Relaxed surfaces of AlTi2Ir3 (P-3m1)

Miller indices refer to the conventional cell with roughly a = 4.3 Å, c = 5.3 Å. A slab's termination, or an adsorbate's site, needn't be the most stable one. Unless it was free, the lattice is the bulk crystal's, which may come from another functional.

A (11-20) slab (5 Al, 15 Ir and 10 Ti atoms), relaxed in r2SCAN:
30
Lattice="5.3351 0 0 0 7.5313 0 0 0 23.3964" pbc="T T F"
Al 0 0 7.235
Ti 1.724 2.497 7.237
Ti 3.611 5.034 7.237
Ir 2.668 0 7.521
Ir 4.394 2.523 7.52
Ir 0.941 5.008 7.52
Ti 3.613 1.238 9.465
Al 0 3.766 9.508
Ir 2.668 3.766 9.53
Ti 1.722 6.293 9.465
Ir 0.93 1.291 9.578
Ir 4.405 6.24 9.578
Al 0 0 11.698
Ir 2.668 0 11.698
Ti 1.747 2.516 11.698
Ir 4.414 2.518 11.698
Ir 0.921 5.014 11.698
Ti 3.588 5.016 11.698
Ir 0.93 1.291 13.818
Ir 4.405 6.24 13.818
Ti 3.613 1.238 13.931
Al 0 3.766 13.889
Ir 2.668 3.766 13.867
Ti 1.722 6.293 13.931
Ir 2.668 0 15.876
Ir 4.394 2.523 15.876
Ir 0.941 5.008 15.876
Al 0 0 16.161
Ti 1.724 2.497 16.159
Ti 3.611 5.034 16.159

A (01-12) slab (5 Al, 15 Ir and 10 Ti atoms), relaxed in r2SCAN:
30
Lattice="4.3482 0 0 0 9.2295 0 0 0 23.4755" pbc="T T F"
Ti 2.174 3.088 7.208
Al 2.174 6.154 7.274
Ti 2.174 9.206 7.327
Ir 0 1.551 7.538
Ir 0 4.601 7.552
Ir 0 7.701 7.565
Ir 2.174 1.558 9.549
Ti 0 3.051 9.522
Ti 0 6.176 9.471
Al 0 0.005 9.554
Ir 2.174 4.593 9.621
Ir 2.174 7.693 9.636
Ti 2.174 0.035 11.695
Al 2.174 3.073 11.738
Ir 0 4.631 11.724
Ir 0 7.688 11.738
Ir 0 1.514 11.751
Ti 2.174 6.11 11.78
Ir 2.174 7.682 13.84
Ir 2.174 1.552 13.855
Ir 2.174 4.587 13.926
Al 0 6.14 13.922
Ti 0 3.094 13.954
Ti 0 9.199 14.005
Ir 0 1.545 15.923
Ir 0 4.594 15.938
Ir 0 7.674 15.91
Ti 2.174 6.169 16.149
Al 2.174 9.221 16.202
Ti 2.174 3.058 16.268

A (10-10) slab (3 Al, 9 Ir and 6 Ti atoms, net moment 0.1 μB), relaxed in r2SCAN with the first 6 atoms held:
18
Lattice="4.3482 0 0 0 5.3351 0 0 0 24.7417" pbc="T T F"
Al 2.174 0 11.116
Ir 2.174 2.668 11.116
Ir 0 0.897 12.371
Ti 0 3.599 12.371
Ti 2.174 1.736 13.626
Ir 2.174 4.439 13.626
Al 0 5.221 7.478
Ir 0 2.553 7.563
Ti 2.174 3.481 8.362
Ir 2.174 0.669 8.719
Ti 0 1.702 9.777
Ir 0 4.362 9.974
Ir 0 2.702 14.806
Al 0 0.057 14.875
Ir 2.174 1.113 16.08
Ti 2.174 3.694 16.273
Ir 0 4.431 17.133
Ti 0 1.825 17.336

A (0001) slab (4 Al, 12 Ir and 8 Ti atoms, net moment 1.5 μB), relaxed in r2SCAN:
24
Lattice="4.3482 0 0 0 7.5313 0 0 0 25.3703" pbc="T T F"
Al 0 7.453 7.593
Ir 0 2.35 8.499
Ir 2.174 6.362 8.496
Ti 2.174 1.267 8.937
Ti 0 4.972 8.899
Ir 2.174 3.8 10.067
Ir 0 7.485 10.197
Ti 0 2.513 10.903
Ti 2.174 6.265 10.945
Ir 2.174 1.249 11.796
Ir 0 5.017 11.766
Al 2.174 3.762 12.626
Al 0 0.004 12.744
Ir 0 2.517 13.574
Ir 2.174 6.28 13.605
Ti 0 5.032 14.425
Ti 2.174 1.253 14.467
Ir 2.174 3.812 15.173
Ir 0 7.497 15.304
Ti 0 2.498 16.433
Ti 2.174 6.325 16.471
Ir 2.174 1.416 16.872
Ir 0 4.935 16.874
Al 2.174 3.844 17.777
